Relaxed structures: C2/m CuAl(001) on Pnma CaZrO3(001)

4 cells of CuAl(001) on 2 of CaZrO3(001), with [010] along [010]; the film is strained by −1.6% and −3.4% in the plane and +2.3% along its normal. The learned potential PET-MAD placed the film on the substrate, for up to three pairs of terminations. DFT then relaxed up to 6 Å on each side of the interface, with the rest of the substrate held and the rest of the film rigid, and the same atoms of each slab alone.

The interface (60 Al, 28 Ca, 60 Cu, 84 O and 28 Zr atoms), relaxed in r2SCAN+rVV10:
260
Lattice="0 7.9986 0 -11.5311 0 0 0 0 50.4" pbc="T T F"
O -9.502 0.068 7.35
O -3.737 0.068 7.35
O -9.501 3.935 7.352
O -3.736 3.935 7.352
O -5.988 6.001 7.541
O -0.222 6.001 7.541
Ca -8.358 6.002 7.859
Ca -2.593 6.002 7.859
Ca -8.416 2.001 8.072
O -6.036 2.001 8.139
Ca -2.65 2.001 8.072
O -0.271 2.001 8.139
Zr -11.254 4.067 8.178
Zr -5.488 4.067 8.178
Zr -11.253 7.933 8.177
Zr -5.488 7.933 8.177
O -7.439 4.366 9.28
O -1.674 4.366 9.28
O -7.438 7.634 9.281
O -1.673 7.634 9.281
O -10.501 4.343 9.983
O -4.735 4.343 9.983
O -10.501 7.654 9.982
O -4.735 7.654 9.982
O -8.932 2 10.305
O -3.167 2 10.305
Zr -8.607 0.001 10.912
Zr -2.842 0.001 10.912
Zr -8.607 3.998 10.912
Zr -2.842 3.998 10.912
Ca -6.085 5.999 10.895
Ca -0.319 5.999 10.895
Ca -11.206 2 11.07
Ca -5.441 2 11.07
O -8.41 5.999 11.525
O -2.644 5.999 11.525
O -6.944 0.486 12.067
O -1.178 0.486 12.067
O -6.945 3.514 12.067
O -1.179 3.514 12.067
O -9.799 0.454 12.632
O -4.034 0.454 12.632
O -9.799 3.545 12.632
O -4.034 3.545 12.632
O -11.292 5.999 13.131
O -5.527 5.999 13.131
Zr -5.766 0 13.728
Zr 0 0 13.728
Ca -8.346 2 13.653
Ca -2.581 2 13.653
Zr -5.766 3.999 13.728
Zr 0 3.999 13.728
Ca -8.95 5.999 13.803
Ca -3.185 5.999 13.803
O -6.004 2 14.325
O -0.239 2 14.325
O -7.497 4.454 14.824
O -1.732 4.454 14.824
O -7.497 7.544 14.824
O -1.732 7.544 14.824
O -10.38 4.454 15.418
O -4.615 4.454 15.418
O -10.38 7.544 15.418
O -4.615 7.544 15.418
O -8.887 2 15.917
O -3.122 2 15.917
Ca -6.067 5.999 16.439
Ca -0.302 5.999 16.439
Zr -8.648 0 16.514
Zr -2.883 0 16.514
Zr -8.648 3.999 16.514
Zr -2.883 3.999 16.514
Ca -11.229 2 16.589
Ca -5.464 2 16.589
O -8.409 5.999 17.111
O -2.644 5.999 17.111
O -6.916 0.454 17.61
O -1.151 0.454 17.61
O -6.916 3.545 17.61
O -1.151 3.545 17.61
O -9.799 0.454 18.203
O -4.034 0.454 18.203
O -9.799 3.545 18.203
O -4.034 3.545 18.203
O -11.292 5.999 18.703
O -5.527 5.999 18.703
Ca -8.346 2 19.225
Ca -2.581 2 19.225
Zr -5.766 0 19.3
Zr 0 0 19.3
Zr -5.766 3.999 19.3
Zr 0 3.999 19.3
Ca -8.95 5.999 19.375
Ca -3.185 5.999 19.375
O -6.004 2 19.897
O -0.239 2 19.897
O -7.497 4.454 20.396
O -1.732 4.454 20.396
O -7.497 7.544 20.396
O -1.732 7.544 20.396
O -10.35 4.478 20.98
O -4.579 4.451 20.977
O -10.344 7.548 20.978
O -4.585 7.521 20.98
O -8.865 2.016 21.501
O -3.099 1.985 21.501
Ca -6.063 5.968 21.985
Ca -0.296 6.033 21.986
Ca -11.173 1.975 22.092
Ca -5.407 2.024 22.092
Zr -8.66 4.002 22.109
Zr -2.884 4.003 22.113
Zr -8.65 7.996 22.113
Zr -2.894 7.997 22.109
O -8.368 6.018 22.742
O -2.603 5.981 22.741
O -1.002 0.335 23.011
O -6.779 0.412 23.008
O -1.014 3.587 23.009
O -6.767 3.665 23.01
O -9.837 0.515 23.736
O -4.07 3.488 23.736
O -4.007 0.3 23.824
O -9.772 3.701 23.825
O -5.495 5.942 24.436
O -11.26 6.059 24.434
Zr -0.18 4.038 24.73
Zr -5.945 7.962 24.731
Zr -0.115 0.084 24.768
Zr -5.881 3.918 24.766
Ca -8.886 5.802 25.029
Ca -3.12 6.2 25.028
Ca -8.903 1.943 25.299
Ca -3.137 2.06 25.297
O -5.549 1.896 25.433
O -11.315 2.107 25.436
O -1.962 4.319 25.615
O -7.729 7.686 25.614
O -1.917 0.157 25.657
O -7.683 3.847 25.656
Cu -5.389 1.198 27.338
Cu -11.152 2.817 27.339
Cu -1.272 4.843 27.394
Cu -7.039 7.17 27.395
Cu -1.325 0.713 27.451
Cu -7.091 3.302 27.452
Cu -5.374 5.102 27.494
Cu -11.138 6.914 27.497
Al -10.825 4.874 28.636
Al -5.06 7.141 28.636
Al -3.297 1.095 28.737
Al -9.062 2.922 28.738
Al -3.286 4.983 28.698
Al -9.052 7.034 28.7
Al -10.961 0.931 28.831
Al -5.194 3.087 28.829
Al -7.177 1.063 29.06
Al -1.411 2.954 29.061
Al -7.193 5.162 29.106
Al -1.427 6.852 29.107
Cu -9.214 0.997 30.433
Cu -3.449 3.023 30.431
Cu -9.237 4.974 30.4
Cu -5.042 5.048 30.431
Cu -10.807 6.967 30.432
Cu -3.471 7.044 30.399
Cu -5.049 1.035 30.468
Cu -10.815 2.982 30.469
Cu -7.134 1.008 31.749
Al -2.777 1.015 31.713
Al -8.542 3.008 31.714
Cu -1.369 3.01 31.749
Al -11.495 4.999 31.743
Cu -7.138 5.014 31.747
Al -2.789 5.02 31.698
Al -8.554 7.001 31.698
Al -5.729 7.014 31.742
Cu -1.373 7.003 31.748
Al -11.492 0.994 31.762
Al -5.726 3.021 31.761
Cu -9.249 1.016 33.047
Cu -3.484 3.016 33.047
Cu -9.249 5.016 33.047
Cu -3.484 7.015 33.047
Cu -5.058 1.003 33.106
Cu -10.823 3.002 33.106
Cu -5.058 5.002 33.106
Cu -10.823 7.002 33.106
Al -7.079 1.022 34.394
Al -1.313 3.022 34.394
Al -7.079 5.022 34.394
Al -1.313 7.021 34.394
Al -3.251 1.012 34.608
Al -9.016 3.012 34.608
Al -3.251 5.011 34.608
Al -9.016 7.011 34.608
Al -10.952 0.997 34.827
Al -5.186 2.997 34.827
Al -10.952 4.997 34.827
Al -5.186 6.996 34.827
Cu -1.445 1.018 36.11
Cu -7.211 3.017 36.11
Cu -1.445 5.017 36.11
Cu -7.211 7.016 36.11
Cu -8.787 1.005 36.173
Cu -3.021 3.005 36.173
Cu -8.787 5.005 36.173
Cu -3.021 7.004 36.173
Cu -10.904 1.01 37.479
Al -6.544 1.01 37.464
Al -3.731 1.011 37.495
Al -9.496 3.011 37.495
Cu -5.138 3.009 37.479
Al -0.778 3.01 37.464
Cu -10.904 5.009 37.479
Al -6.544 5.01 37.464
Al -3.731 5.011 37.495
Al -9.496 7.01 37.495
Cu -5.138 7.009 37.479
Al -0.778 7.009 37.464
Cu -8.812 1.011 38.805
Cu -1.486 1.01 38.787
Cu -7.252 3.01 38.787
Cu -3.046 3.011 38.805
Cu -8.812 5.01 38.805
Cu -1.486 5.01 38.787
Cu -7.252 7.009 38.787
Cu -3.046 7.01 38.805
Al -10.839 1.01 40.079
Al -5.073 3.01 40.079
Al -10.839 5.01 40.079
Al -5.073 7.009 40.079
Al -7 1.01 40.311
Al -1.235 3.01 40.311
Al -7 5.009 40.311
Al -1.235 7.009 40.311
Al -3.18 1.01 40.558
Al -8.945 3.01 40.558
Al -3.18 5.009 40.558
Al -8.945 7.009 40.558
Cu -5.222 1.01 41.867
Cu -0.976 1.01 41.905
Cu -10.987 3.009 41.867
Cu -6.741 3.01 41.905
Cu -5.222 5.009 41.867
Cu -0.976 5.009 41.905
Cu -10.987 7.009 41.867
Cu -6.741 7.009 41.905
Al -10.238 1.011 43.024
Al -4.473 3.01 43.024
Al -10.238 5.01 43.024
Al -4.473 7.01 43.024
Al -7.465 1.011 43.124
Cu -3.098 1.012 43.118
Cu -8.863 3.012 43.118
Al -1.7 3.011 43.124
Al -7.465 5.01 43.124
Cu -3.098 5.012 43.118
Cu -8.863 7.011 43.118
Al -1.7 7.01 43.124

The strained slab of C2/m CuAl(001) alone (60 Al and 60 Cu atoms), relaxed in r2SCAN+rVV10:
120
Lattice="0 7.9986 0 -11.5311 0 0 0 0 28.8" pbc="T T F"
Cu -5.449 1.014 6.529
Cu -11.215 3.013 6.529
Cu -5.449 5.013 6.529
Cu -11.215 7.012 6.529
Cu -1.256 1.014 6.578
Cu -7.021 3.013 6.578
Cu -1.256 5.013 6.578
Cu -7.021 7.013 6.578
Al -10.836 1.014 7.826
Al -3.296 1.014 7.795
Al -9.061 3.013 7.795
Al -5.07 3.013 7.826
Al -10.836 5.013 7.826
Al -3.296 5.013 7.795
Al -9.061 7.013 7.795
Al -5.07 7.012 7.826
Al -7.228 1.014 8.139
Al -1.462 3.013 8.139
Al -7.228 5.013 8.139
Al -1.462 7.013 8.139
Cu -9.215 1.014 9.535
Cu -5.062 1.013 9.523
Cu -10.827 3.013 9.523
Cu -3.45 3.014 9.535
Cu -9.215 5.013 9.535
Cu -5.062 5.012 9.523
Cu -10.827 7.012 9.523
Cu -3.45 7.013 9.535
Al -11.482 1.012 10.842
Al -2.779 1.016 10.799
Al -8.545 3.015 10.799
Al -5.717 3.011 10.842
Al -11.482 5.011 10.842
Al -2.779 5.015 10.799
Al -8.545 7.014 10.799
Al -5.717 7.011 10.842
Cu -7.127 1.013 10.863
Cu -1.362 3.013 10.863
Cu -7.127 5.013 10.863
Cu -1.362 7.012 10.863
Cu -9.238 1.02 12.148
Cu -3.473 3.02 12.148
Cu -9.238 5.019 12.148
Cu -3.473 7.019 12.148
Cu -5.047 1.007 12.208
Cu -10.812 3.006 12.208
Cu -5.047 5.006 12.208
Cu -10.812 7.006 12.208
Al -7.068 1.026 13.495
Al -1.302 3.026 13.495
Al -7.068 5.026 13.495
Al -1.302 7.025 13.495
Al -3.24 1.016 13.71
Al -9.005 3.015 13.71
Al -3.24 5.015 13.71
Al -9.005 7.015 13.71
Al -10.941 1.001 13.928
Al -5.175 3.001 13.928
Al -10.941 5.001 13.928
Al -5.175 7 13.928
Cu -1.434 1.022 15.211
Cu -7.2 3.021 15.211
Cu -1.434 5.021 15.211
Cu -7.2 7.02 15.211
Cu -8.775 1.009 15.274
Cu -3.01 3.009 15.274
Cu -8.775 5.009 15.274
Cu -3.01 7.008 15.274
Cu -10.893 1.014 16.58
Al -6.532 1.014 16.565
Al -3.72 1.015 16.596
Al -9.485 3.015 16.596
Cu -5.127 3.013 16.58
Al -0.767 3.014 16.565
Cu -10.893 5.013 16.58
Al -6.532 5.014 16.565
Al -3.72 5.015 16.596
Al -9.485 7.014 16.596
Cu -5.127 7.013 16.58
Al -0.767 7.013 16.565
Cu -8.8 1.015 17.906
Cu -1.475 1.014 17.889
Cu -7.24 3.014 17.889
Cu -3.035 3.015 17.906
Cu -8.8 5.014 17.906
Cu -1.475 5.013 17.889
Cu -7.24 7.013 17.889
Cu -3.035 7.014 17.906
Al -10.828 1.014 19.181
Al -5.062 3.014 19.181
Al -10.828 5.014 19.181
Al -5.062 7.013 19.181
Al -6.989 1.014 19.412
Al -1.224 3.014 19.412
Al -6.989 5.013 19.412
Al -1.224 7.013 19.412
Al -3.169 1.014 19.659
Al -8.934 3.014 19.659
Al -3.169 5.013 19.659
Al -8.934 7.013 19.659
Cu -5.21 1.014 20.968
Cu -0.965 1.014 21.006
Cu -10.976 3.013 20.968
Cu -6.73 3.014 21.006
Cu -5.21 5.013 20.968
Cu -0.965 5.013 21.006
Cu -10.976 7.013 20.968
Cu -6.73 7.013 21.006
Al -10.227 1.015 22.126
Al -4.461 3.014 22.126
Al -10.227 5.014 22.126
Al -4.461 7.014 22.126
Al -7.454 1.015 22.225
Cu -3.087 1.016 22.219
Cu -8.852 3.016 22.219
Al -1.688 3.015 22.225
Al -7.454 5.014 22.225
Cu -3.087 5.016 22.219
Cu -8.852 7.015 22.219
Al -1.688 7.014 22.225
